Relaxed structures from a DFT study of SiH2F2 adsorbed on Si-terminated ZrSi2(021) (axes c < a < b)

They can include metastable forms and reference structures, such as a clean host or a free molecule. Learned potentials proposed many of the starting structures, and made any amorphous part.

A slab (F2H2Si37Zr18), relaxed in rev-vdW-DF2 with the first 30 atoms held:
59
Lattice="9.9472 0 0 -3.7619 9.2084 0 0 0 25" pbc="T T F"
Si 2.498 0.55 6
Si 4.559 3.619 6
Si 6.621 6.689 6
Si 7.399 1.712 6.352
Si -0.487 4.781 6.352
Si 1.575 7.851 6.352
Zr 9.669 0.187 7.045
Zr 1.783 3.256 7.045
Zr 3.845 6.326 7.045
Zr 4.782 1.242 7.301
Zr 6.844 4.311 7.301
Zr -1.041 7.381 7.301
Si -0.833 2.787 7.994
Si 1.229 5.856 7.994
Si 3.291 8.926 7.994
Si 2.007 0.879 8.345
Si 4.068 3.949 8.345
Si 6.13 7.018 8.345
Si 5.917 2.707 9.291
Si -1.969 5.777 9.291
Si 0.093 8.846 9.291
Si 8.756 0.8 9.642
Si 0.871 3.869 9.642
Si 2.932 6.939 9.642
Zr 3.141 2.345 10.335
Zr 5.202 5.414 10.335
Zr -2.683 8.484 10.335
Zr 6.14 0.33 10.591
Zr 8.202 3.4 10.591
Zr 0.316 6.469 10.591
Si 0.51 1.884 11.284
Si 2.579 4.955 11.277
Si 4.635 8.016 11.279
Si 5.405 3.058 11.663
Si -2.488 6.119 11.664
Si -0.425 9.193 11.655
Si 7.236 1.826 12.598
Si -0.654 4.887 12.596
Si 1.4 7.969 12.588
Si 2.254 2.948 12.997
Si 4.328 6.003 13.015
Si -3.575 9.077 12.998
Zr 4.551 1.391 13.63
Zr -1.266 7.536 13.631
Zr 6.633 4.453 13.658
Zr -0.397 2.49 13.94
Zr 1.67 5.568 13.863
Zr 3.724 8.627 13.867
Si 1.861 0.982 14.456
Si 3.873 4.076 14.532
Si 5.941 7.159 14.539
Si 6.979 1.951 14.929
Si -0.862 5.075 14.93
Si 1.197 8.103 14.925
H -0.532 2.345 16.035
H 1.847 2.982 16.905
Si 0.541 2.332 17.111
F 0.681 0.828 17.625
F -0.233 3.127 18.266

A slab (F2H2Si37Zr18), relaxed in rev-vdW-DF2 with the first 30 atoms held:
59
Lattice="9.9472 0 0 -3.7619 9.2084 0 0 0 25" pbc="T T F"
Si 2.498 0.55 6
Si 4.559 3.619 6
Si 6.621 6.689 6
Si 7.399 1.712 6.352
Si -0.487 4.781 6.352
Si 1.575 7.851 6.352
Zr 9.669 0.187 7.045
Zr 1.783 3.256 7.045
Zr 3.845 6.326 7.045
Zr 4.782 1.242 7.301
Zr 6.844 4.311 7.301
Zr -1.041 7.381 7.301
Si -0.833 2.787 7.994
Si 1.229 5.856 7.994
Si 3.291 8.926 7.994
Si 2.007 0.879 8.345
Si 4.068 3.949 8.345
Si 6.13 7.018 8.345
Si 5.917 2.707 9.291
Si -1.969 5.777 9.291
Si 0.093 8.846 9.291
Si 8.756 0.8 9.642
Si 0.871 3.869 9.642
Si 2.932 6.939 9.642
Zr 3.141 2.345 10.335
Zr 5.202 5.414 10.335
Zr -2.683 8.484 10.335
Zr 6.14 0.33 10.591
Zr 8.202 3.4 10.591
Zr 0.316 6.469 10.591
Si 0.512 1.878 11.277
Si 2.572 4.954 11.288
Si 4.64 8.025 11.277
Si 5.397 3.057 11.657
Si -2.483 6.128 11.662
Si -0.427 9.189 11.662
Si 7.222 1.83 12.589
Si -0.65 4.896 12.598
Si 1.408 7.958 12.596
Si 2.242 2.934 12.994
Si 4.317 6.024 12.995
Si -3.558 9.072 13.019
Zr 4.556 1.397 13.632
Zr 6.615 4.462 13.632
Zr -1.256 7.525 13.652
Zr -0.399 2.487 13.863
Zr 1.667 5.563 13.931
Zr 3.733 8.638 13.864
Si 3.926 4.044 14.434
Si 1.817 1.02 14.538
Si 5.929 7.14 14.538
Si 7.024 1.964 14.927
Si -0.905 5.022 14.928
Si 1.191 8.149 14.925
H 2.059 5.282 16.003
Si 1.578 5.771 17.349
H 0.326 6.538 17.48
F 2.802 6.608 17.937
F 1.46 4.419 18.188

A slab (F2H2Si37Zr18), relaxed in rev-vdW-DF2 with the first 30 atoms held:
59
Lattice="9.9472 0 0 -3.7619 9.2084 0 0 0 25" pbc="T T F"
Si 2.498 0.55 6
Si 4.559 3.619 6
Si 6.621 6.689 6
Si 7.399 1.712 6.352
Si -0.487 4.781 6.352
Si 1.575 7.851 6.352
Zr 9.669 0.187 7.045
Zr 1.783 3.256 7.045
Zr 3.845 6.326 7.045
Zr 4.782 1.242 7.301
Zr 6.844 4.311 7.301
Zr -1.041 7.381 7.301
Si -0.833 2.787 7.994
Si 1.229 5.856 7.994
Si 3.291 8.926 7.994
Si 2.007 0.879 8.345
Si 4.068 3.949 8.345
Si 6.13 7.018 8.345
Si 5.917 2.707 9.291
Si -1.969 5.777 9.291
Si 0.093 8.846 9.291
Si 8.756 0.8 9.642
Si 0.871 3.869 9.642
Si 2.932 6.939 9.642
Zr 3.141 2.345 10.335
Zr 5.202 5.414 10.335
Zr -2.683 8.484 10.335
Zr 6.14 0.33 10.591
Zr 8.202 3.4 10.591
Zr 0.316 6.469 10.591
Si 0.51 1.884 11.283
Si 2.579 4.955 11.277
Si 4.635 8.016 11.278
Si 5.404 3.058 11.663
Si -2.488 6.119 11.664
Si -0.425 9.193 11.655
Si 7.236 1.826 12.597
Si -0.654 4.887 12.596
Si 1.4 7.969 12.588
Si 2.254 2.948 12.996
Si 4.328 6.003 13.015
Si -3.575 9.078 12.999
Zr 4.551 1.391 13.631
Zr -1.266 7.536 13.631
Zr 6.633 4.453 13.658
Zr -0.397 2.49 13.938
Zr 1.67 5.568 13.863
Zr 3.724 8.627 13.867
Si 1.861 0.984 14.457
Si 3.872 4.076 14.532
Si 5.94 7.159 14.539
Si 6.979 1.951 14.929
Si -0.862 5.074 14.93
Si 1.197 8.103 14.925
H -0.532 2.344 16.031
H 1.844 2.985 16.914
Si 0.538 2.332 17.111
F 0.675 0.828 17.626
F -0.244 3.127 18.261

A slab (F2H2Si37Zr18), relaxed in rev-vdW-DF2 with the first 30 atoms held:
59
Lattice="9.9472 0 0 -3.7619 9.2084 0 0 0 25" pbc="T T F"
Si 2.498 0.55 6
Si 4.559 3.619 6
Si 6.621 6.689 6
Si 7.399 1.712 6.352
Si -0.487 4.781 6.352
Si 1.575 7.851 6.352
Zr 9.669 0.187 7.045
Zr 1.783 3.256 7.045
Zr 3.845 6.326 7.045
Zr 4.782 1.242 7.301
Zr 6.844 4.311 7.301
Zr -1.041 7.381 7.301
Si -0.833 2.787 7.994
Si 1.229 5.856 7.994
Si 3.291 8.926 7.994
Si 2.007 0.879 8.345
Si 4.068 3.949 8.345
Si 6.13 7.018 8.345
Si 5.917 2.707 9.291
Si -1.969 5.777 9.291
Si 0.093 8.846 9.291
Si 8.756 0.8 9.642
Si 0.871 3.869 9.642
Si 2.932 6.939 9.642
Zr 3.141 2.345 10.335
Zr 5.202 5.414 10.335
Zr -2.683 8.484 10.335
Zr 6.14 0.33 10.591
Zr 8.202 3.4 10.591
Zr 0.316 6.469 10.591
Si 0.517 1.886 11.279
Si 2.573 4.947 11.277
Si 4.634 8.024 11.283
Si 5.398 3.049 11.663
Si -2.486 6.125 11.655
Si -0.42 9.198 11.664
Si 7.231 1.819 12.597
Si -0.662 4.899 12.588
Si 1.414 7.965 12.596
Si 2.265 2.931 13.015
Si 4.308 6.007 12.996
Si -3.57 9.085 12.999
Zr 6.619 4.47 13.631
Zr -1.27 7.53 13.631
Zr 4.571 1.384 13.658
Zr -0.392 2.499 13.867
Zr 1.662 5.557 13.863
Zr 3.73 8.634 13.938
Si 1.805 1.002 14.539
Si 3.877 4.083 14.533
Si 5.979 7.114 14.456
Si 7.019 2.009 14.929
Si -0.863 5.036 14.925
Si 1.162 8.088 14.93
H 3.813 8.811 16.032
H 4.131 6.372 16.917
Si 4.238 7.829 17.111
F 5.683 8.276 17.62
F 3.21 8.25 18.265
